Relaxed surfaces of Ge2TeO6 (P31m)

Miller indices refer to the conventional cell with roughly a = 4.9 Å, c = 4.9 Å. A slab's termination, or an adsorbate's site, needn't be the most stable one. Unless it was free, the lattice is the bulk crystal's, which may come from another functional.

A (0001) slab (12 Ge, 36 O and 6 Te atoms), relaxed in r2SCAN+D4 with the first 20 atoms held:
54
Lattice="4.9475 0 0 0 8.5694 0 0 0 28.1889" pbc="T T F"
Te 0 0 11.773
Te 2.474 4.285 11.773
O 3.111 0 13.168
O 0.918 1.59 13.168
O 3.392 2.694 13.168
O 0.638 4.285 13.168
O 3.392 5.875 13.168
O 0.918 6.979 13.168
Ge 2.474 1.428 14.153
Ge 0 2.856 14.153
Ge 0 5.713 14.153
Ge 2.474 7.141 14.153
O 1.753 0 15.231
O 4.071 1.518 15.231
O 1.597 2.767 15.231
O 4.227 4.285 15.231
O 1.597 5.803 15.231
O 4.071 7.051 15.231
Te 0 0 16.416
Te 2.474 4.285 16.416
Te 0.077 0 7.456
O 3.339 0 8.294
O 0.956 1.445 8.306
O 0.956 7.125 8.306
O 3.458 2.586 8.434
O 3.458 5.983 8.434
O 0.637 4.285 8.485
Ge 4.92 2.932 9.423
Ge 4.92 5.637 9.423
Ge 2.567 1.491 9.501
Ge 2.567 7.078 9.501
O 1.893 0 10.313
O 4.125 1.492 10.546
O 1.545 2.678 10.456
O 1.545 5.891 10.456
O 4.125 7.078 10.546
O 4.19 4.285 10.595
O 3.219 0 17.605
O 3.315 2.773 17.655
O 3.315 5.796 17.655
O 0.937 1.619 17.752
O 0.937 6.95 17.752
O 0.572 4.285 17.904
Ge 4.857 2.791 18.717
Ge 4.857 5.778 18.717
Ge 2.506 1.353 18.783
Ge 2.506 7.217 18.783
O 1.837 0 19.719
O 3.964 1.694 19.78
O 3.964 6.875 19.78
O 1.517 2.839 19.909
O 4.075 4.285 19.925
O 1.517 5.731 19.909
Te 2.391 4.285 20.762
